Relaxed structures: Pnma LaRhO3(100) on F-43m BP(110)

1 cell of LaRhO3(100) on 3 of BP(110), with [001] along [1-1-2]; the film is strained by +0.6% and −0.5% in the plane and −0.1% along its normal. The learned potential PET-MAD placed the film on the substrate, for up to three pairs of terminations. DFT then relaxed up to 6 Å on each side of the interface, with the rest of the substrate held and the rest of the film rigid, and the same atoms of each slab alone.

The interface (42 B, 16 La, 48 O, 42 P and 16 Rh atoms), relaxed in r2SCAN+rVV10:
164
Lattice="3.201 4.527 0 -6.4021 4.527 0 0 0 57.6" pbc="T T F"
P 0 1.087 6.636
P -3.201 5.614 6.636
P 0 5.614 6.636
B -1.599 2.029 7.107
B -4.801 6.556 7.107
B -1.599 6.556 7.107
B 0 0.004 8.355
P -4.801 3.427 8.378
P -1.6 3.427 8.378
P 1.601 3.427 8.378
B -3.201 4.531 8.355
B 0 4.531 8.355
P 0.001 1.128 9.975
B -1.599 2.262 9.988
P -3.2 5.655 9.975
P 0.001 5.655 9.975
B -4.801 6.789 9.988
B -1.6 6.789 9.988
B 0 0 11.582
P -4.802 3.395 11.582
P -1.601 3.395 11.582
P 1.601 3.395 11.582
B -3.201 4.527 11.582
B 0 4.527 11.582
P 0 1.132 13.182
B -1.6 2.264 13.182
B 1.6 2.263 13.182
P -3.201 5.659 13.182
P 0 5.659 13.182
B -1.601 6.79 13.182
B 0 0 14.783
P -4.802 3.395 14.783
P -1.601 3.395 14.783
P 1.601 3.395 14.783
B -3.201 4.527 14.783
B 0 4.527 14.783
P 0 1.132 16.383
B -1.6 2.264 16.383
B 1.6 2.263 16.383
P -3.201 5.659 16.383
P 0 5.659 16.383
B -1.601 6.79 16.383
B 0 0 17.984
P -4.802 3.395 17.984
P -1.601 3.395 17.984
P 1.601 3.395 17.984
B -3.201 4.527 17.984
B 0 4.527 17.984
P 0 1.132 19.584
B -1.6 2.264 19.584
B 1.6 2.263 19.584
P -3.201 5.659 19.584
P 0 5.659 19.584
B -1.601 6.79 19.584
B 0 0 21.185
P -4.802 3.395 21.185
P -1.601 3.395 21.185
P 1.601 3.395 21.185
B -3.201 4.527 21.185
B 0 4.527 21.185
P -0.002 1.128 22.788
B -1.597 2.264 22.773
B 1.597 2.263 22.8
P -3.204 5.66 22.775
P 0.003 5.659 22.793
B -1.601 6.786 22.793
P -4.799 3.402 24.392
P -1.591 3.393 24.362
P 1.592 3.405 24.415
B -3.193 4.523 24.357
B -0.004 4.538 24.412
B -3.199 9.042 24.391
B -1.587 2.261 25.941
P -3.212 5.658 25.929
P 0.004 1.119 25.978
P 0.003 5.691 26.019
B -4.811 6.752 26.012
B -1.602 6.805 26.012
P -1.578 3.386 27.495
B -3.12 4.56 27.55
P 1.564 3.422 27.566
B 3.143 4.546 27.635
B -0.019 4.578 27.661
P -1.577 7.888 27.657
O -3.087 5.472 28.637
O -0.332 0.775 28.859
O 0.009 5.171 29.02
Rh -1.609 6.434 29.582
Rh 1.691 3.963 29.849
La -1.519 2.657 30.273
La -4.697 5.029 30.265
O -3.033 7.59 30.39
O 0.783 2.488 31.106
O -2.469 5.039 31.295
O -0.46 7.03 31.357
O 1.908 5.104 31.703
La -3.227 7.306 32.675
O -1.246 3.254 32.799
Rh -3.119 3.904 32.815
O -5.046 4.68 32.825
Rh -0.039 1.692 32.867
La -0.017 5.208 33.109
O 1.262 2.813 33.997
O -2.571 5.484 34.024
O -3.536 2.791 34.541
O -0.953 0.979 34.552
La -4.783 5.11 35.346
O -0.339 4.597 35.558
Rh 1.576 3.912 35.69
Rh -1.626 6.176 35.691
O -2.91 7.753 35.826
La -1.669 2.714 36.034
O 0.921 2.316 36.841
O -2.913 5.021 36.834
O 1.885 5.026 37.402
O -0.682 6.845 37.399
La -3.269 7.239 38.206
O -1.309 3.226 38.416
Rh -0.026 1.647 38.546
Rh -3.225 3.91 38.548
O -5.141 4.595 38.681
La 0.019 5.108 38.891
O 1.263 2.799 39.695
O -2.564 5.507 39.692
O -0.953 0.979 40.265
O -3.536 2.791 40.254
La -4.783 5.11 41.06
O -0.339 4.597 41.271
Rh 1.576 3.912 41.403
Rh -1.626 6.176 41.404
O -2.91 7.753 41.539
La -1.669 2.714 41.747
O -2.913 5.021 42.547
O 0.921 2.316 42.554
O 1.885 5.026 43.116
O -0.682 6.845 43.113
La -3.269 7.239 43.919
O -1.309 3.226 44.129
Rh -0.026 1.647 44.26
Rh -3.225 3.91 44.262
O -5.141 4.595 44.394
La 0.019 5.108 44.604
O 1.263 2.799 45.409
O -2.564 5.507 45.405
O -3.548 2.78 45.926
O -0.925 0.945 45.972
La -4.721 5.107 46.799
O -0.348 4.639 47.008
Rh -1.661 6.233 47.113
Rh 1.589 3.925 47.155
La -1.607 2.698 47.371
O -2.901 7.812 47.413
O 0.818 2.323 48.155
O -2.915 5.302 48.49
O -0.453 6.873 48.528
O 1.898 5.006 48.89
O -1.566 3.15 49.849
Rh -3.606 3.796 49.833
Rh -0.006 1.8 49.894
La -3.376 7.35 49.89
La -0.21 5.041 50.128
O -5.093 4.908 50.298
O 0.995 3.131 50.957
O -1.297 6.908 50.977

The strained slab of Pnma LaRhO3(100) alone (16 La, 48 O and 16 Rh atoms), relaxed in r2SCAN+rVV10:
80
Lattice="3.201 4.527 0 -6.4021 4.527 0 0 0 35.84" pbc="T T F"
O -0.568 0.905 6.921
O -2.625 4.504 6.92
O -0.031 4.798 7.555
La -4.758 4.942 7.73
La -1.533 2.697 8.017
Rh 1.726 4.027 7.996
Rh -1.567 5.805 8.066
O -2.837 7.558 8.097
O 0.925 2.353 9.022
O -2.929 5.255 9.361
O -0.408 6.918 9.45
O 1.983 4.94 9.735
O -1.223 3.261 10.488
La -3.254 7.316 10.531
Rh 0.025 1.678 10.744
Rh -3.121 3.913 10.782
O -5.052 4.626 10.904
La 0.04 5.178 11.102
O 1.257 2.825 11.936
O -2.518 5.509 11.957
O -0.911 0.993 12.497
O -3.494 2.805 12.486
La -4.742 5.125 13.292
O -0.297 4.611 13.504
Rh 1.618 3.927 13.635
Rh -1.585 6.19 13.637
O -2.869 7.767 13.771
La -1.627 2.728 13.979
O 0.962 2.33 14.786
O -2.871 5.035 14.779
O 1.927 5.04 15.348
O -0.64 6.859 15.345
La -3.228 7.253 16.151
O -1.268 3.24 16.361
Rh 0.015 1.662 16.492
Rh -3.183 3.925 16.494
O -5.099 4.609 16.626
La 0.06 5.122 16.836
O 1.305 2.813 17.641
O -2.522 5.521 17.637
O -0.911 0.993 18.21
O -3.494 2.805 18.199
La -4.742 5.125 19.005
O -0.297 4.611 19.217
Rh 1.618 3.927 19.349
Rh -1.585 6.19 19.35
O -2.869 7.767 19.485
La -1.627 2.728 19.692
O 0.962 2.33 20.499
O -2.871 5.035 20.493
O 1.927 5.04 21.061
O -0.64 6.859 21.058
La -3.228 7.253 21.865
O -1.268 3.24 22.075
Rh 0.015 1.662 22.205
Rh -3.183 3.925 22.207
O -5.099 4.609 22.34
La 0.06 5.122 22.55
O 1.305 2.813 23.354
O -2.522 5.521 23.351
O -0.884 0.959 23.918
O -3.507 2.794 23.872
La -4.679 5.121 24.744
O -0.307 4.653 24.954
Rh 1.631 3.939 25.101
Rh -1.62 6.247 25.058
La -1.566 2.712 25.317
O -2.86 7.827 25.358
O 0.86 2.337 26.1
O -2.874 5.316 26.435
O -0.411 6.888 26.473
O 1.94 5.02 26.835
Rh 0.036 1.814 27.839
O -1.524 3.164 27.794
Rh -3.564 3.811 27.778
La -3.334 7.364 27.836
La -0.168 5.055 28.074
O -5.051 4.922 28.244
O 1.037 3.145 28.903
O -1.255 6.922 28.922

The interface (42 B, 16 La, 48 O, 42 P and 16 Rh atoms), relaxed in r2SCAN+rVV10:
164
Lattice="3.201 4.527 0 -6.4021 4.527 0 0 0 57.6" pbc="T T F"
P 0 1.087 6.667
P -3.201 5.614 6.667
P 0 5.614 6.667
B -1.599 2.029 7.138
B -4.801 6.556 7.138
B -1.599 6.556 7.138
B 0 0.004 8.385
P -4.801 3.427 8.408
P -1.6 3.427 8.408
P 1.601 3.427 8.408
B -3.201 4.531 8.385
B 0 4.531 8.385
P 0.001 1.128 10.006
B -1.599 2.262 10.018
P -3.2 5.655 10.006
P 0.001 5.655 10.006
B -4.801 6.789 10.018
B -1.6 6.789 10.018
B 0 0 11.612
P -4.802 3.395 11.612
P -1.601 3.395 11.612
P 1.601 3.395 11.612
B -3.201 4.527 11.612
B 0 4.527 11.612
P 0 1.132 13.212
B -1.6 2.264 13.212
B 1.6 2.263 13.212
P -3.201 5.659 13.212
P 0 5.659 13.212
B -1.601 6.79 13.212
B 0 0 14.813
P -4.802 3.395 14.813
P -1.601 3.395 14.813
P 1.601 3.395 14.813
B -3.201 4.527 14.813
B 0 4.527 14.813
P 0 1.132 16.413
B -1.6 2.264 16.413
B 1.6 2.263 16.413
P -3.201 5.659 16.413
P 0 5.659 16.413
B -1.601 6.79 16.413
B 0 0 18.014
P -4.802 3.395 18.014
P -1.601 3.395 18.014
P 1.601 3.395 18.014
B -3.201 4.527 18.014
B 0 4.527 18.014
P 0 1.132 19.615
B -1.6 2.264 19.615
B 1.6 2.263 19.615
P -3.201 5.659 19.615
P 0 5.659 19.615
B -1.601 6.79 19.615
B 0 0 21.215
P -4.802 3.395 21.215
P -1.601 3.395 21.215
P 1.601 3.395 21.215
B -3.201 4.527 21.215
B 0 4.527 21.215
P 0.003 1.136 22.816
B -1.595 2.269 22.829
P -3.204 5.653 22.83
P 0.005 5.661 22.822
B -4.799 6.792 22.796
B -1.603 6.785 22.811
B -0.008 0.011 24.42
P -1.593 3.412 24.441
P 1.615 3.389 24.383
B -3.205 4.502 24.443
B 0.019 4.533 24.428
P -1.618 7.915 24.407
B -4.78 6.765 25.937
P 0 1.174 26.019
P 0.011 5.682 26.026
B -1.628 6.735 25.968
B -1.585 2.313 26.067
P -3.217 5.61 26.079
P 1.64 3.349 27.472
P -1.659 7.92 27.453
B 0.014 0.067 27.625
P -1.54 3.42 27.736
B -3.271 4.407 27.711
B 0.147 4.581 27.659
O 0.395 5.305 28.879
O -1.849 7.147 28.863
O 0.123 0.674 28.983
Rh -1.44 2.112 29.641
Rh -4.305 4.315 29.795
La 2.055 3.386 30.219
La -1.358 5.359 30.437
O -2.745 3.348 30.518
O -0.091 2.998 31.051
O -3.924 5.83 31.117
O 1.066 5.529 31.663
O -1.907 7.641 31.711
La 0.34 0.905 32.517
O -1.663 4.854 32.811
O 2.158 3.47 32.943
Rh 0.241 4.126 32.86
Rh -2.975 6.417 32.891
La -3.017 2.922 33.098
O -0.455 2.513 34.006
O -4.277 5.211 34.013
O 0.538 5.204 34.566
O -2.031 7.035 34.555
La 1.768 2.911 35.361
O -2.668 3.418 35.573
Rh -1.384 1.841 35.705
Rh -4.586 4.106 35.706
O -0.099 0.264 35.84
La -1.336 5.3 36.048
O -3.926 5.704 36.848
O -0.098 2.991 36.855
O 0.869 5.705 37.417
O -1.701 7.519 37.414
La 0.266 0.774 38.221
O -1.699 4.79 38.43
Rh 0.217 4.107 38.561
Rh -2.983 6.368 38.563
O 2.135 3.419 38.695
La -3.031 2.911 38.905
O -0.439 2.507 39.71
O -4.268 5.213 39.706
O 0.538 5.204 40.28
O -2.031 7.035 40.269
La 1.768 2.911 41.074
O -2.668 3.418 41.286
Rh -1.384 1.841 41.418
Rh -4.586 4.106 41.419
O -0.099 0.264 41.554
La -1.336 5.3 41.762
O -0.098 2.991 42.569
O -3.926 5.704 42.562
O 0.869 5.705 43.13
O -1.701 7.519 43.127
La 0.266 0.774 43.934
O -1.699 4.79 44.144
Rh 0.217 4.107 44.274
Rh -2.983 6.368 44.276
O 2.135 3.419 44.409
La -3.031 2.911 44.619
O -0.439 2.507 45.423
O -4.268 5.213 45.42
O 0.553 5.221 45.98
O -2.037 7.059 45.978
La 1.8 2.946 46.754
O -2.665 3.422 47.016
Rh -1.381 1.84 47.173
Rh -4.587 4.107 47.174
O -0.091 0.273 47.4
La -1.303 5.349 47.485
O -3.835 5.715 48.148
O -0.109 3.074 48.154
O 0.879 5.678 48.881
O -1.724 7.516 48.877
La 0.231 0.744 49.809
Rh 0.202 3.931 49.919
O -1.66 4.856 49.858
Rh -3.15 6.302 49.918
O 2.046 3.304 50.177
La -2.951 3.029 50.311
O -0.713 2.535 50.964
O -4.163 4.978 50.962

The strained slab of Pnma LaRhO3(100) alone (16 La, 48 O and 16 Rh atoms), relaxed in r2SCAN+rVV10:
80
Lattice="3.201 4.527 0 -6.4021 4.527 0 0 0 35.84" pbc="T T F"
O 0.602 4.965 6.944
O -2.348 7.051 6.944
La 1.793 2.989 7.568
O -2.775 3.318 7.755
Rh -1.581 1.765 7.988
Rh -4.637 3.927 7.986
O -0.124 0.277 8.099
La -1.398 5.266 8.119
O -0.136 3.012 9.061
O -3.943 5.704 9.061
O 0.945 5.754 9.755
O -1.714 7.634 9.752
La 0.287 0.854 10.434
O -1.686 4.856 10.541
Rh 0.217 4.15 10.745
Rh -2.984 6.416 10.746
O 2.13 3.462 10.902
La -3.001 2.996 11.153
O -0.439 2.584 11.936
O -4.244 5.278 11.937
O 0.54 5.256 12.495
O -2.03 7.087 12.483
La 1.77 2.963 13.289
O -2.667 3.471 13.501
Rh -1.383 1.893 13.633
Rh -4.585 4.158 13.634
O -0.098 0.316 13.769
La -1.335 5.352 13.976
O -0.096 3.044 14.783
O -3.924 5.756 14.777
O 0.871 5.758 15.345
O -1.7 7.572 15.342
La 0.267 0.826 16.149
O -1.698 4.843 16.358
Rh 0.218 4.159 16.489
Rh -2.982 6.42 16.491
O 2.136 3.472 16.623
La -3.029 2.963 16.834
O -0.437 2.56 17.638
O -4.267 5.265 17.634
O 0.54 5.256 18.208
O -2.03 7.087 18.197
La 1.77 2.963 19.003
O -2.667 3.471 19.214
Rh -1.383 1.893 19.346
Rh -4.585 4.158 19.347
O -0.098 0.316 19.482
La -1.335 5.352 19.69
O -0.096 3.044 20.497
O -3.924 5.756 20.49
O 0.871 5.758 21.059
O -1.7 7.572 21.055
La 0.267 0.826 21.862
O -1.698 4.843 22.072
Rh 0.218 4.159 22.202
Rh -2.982 6.42 22.204
O 2.136 3.472 22.337
La -3.029 2.963 22.547
O -4.267 5.265 23.348
O -0.437 2.56 23.352
O 0.555 5.273 23.908
O -2.035 7.111 23.906
La 1.801 2.999 24.682
O -2.664 3.474 24.944
Rh -1.379 1.892 25.101
Rh -4.585 4.16 25.102
O -0.09 0.326 25.328
La -1.302 5.401 25.413
O -0.107 3.126 26.082
O -3.833 5.767 26.076
O 0.881 5.73 26.81
O -1.722 7.568 26.805
La 0.233 0.796 27.737
Rh 0.203 3.984 27.847
O -1.658 4.909 27.786
Rh -3.148 6.355 27.846
O 2.047 3.357 28.105
La -2.95 3.082 28.239
O -0.711 2.588 28.892
O -4.161 5.031 28.891
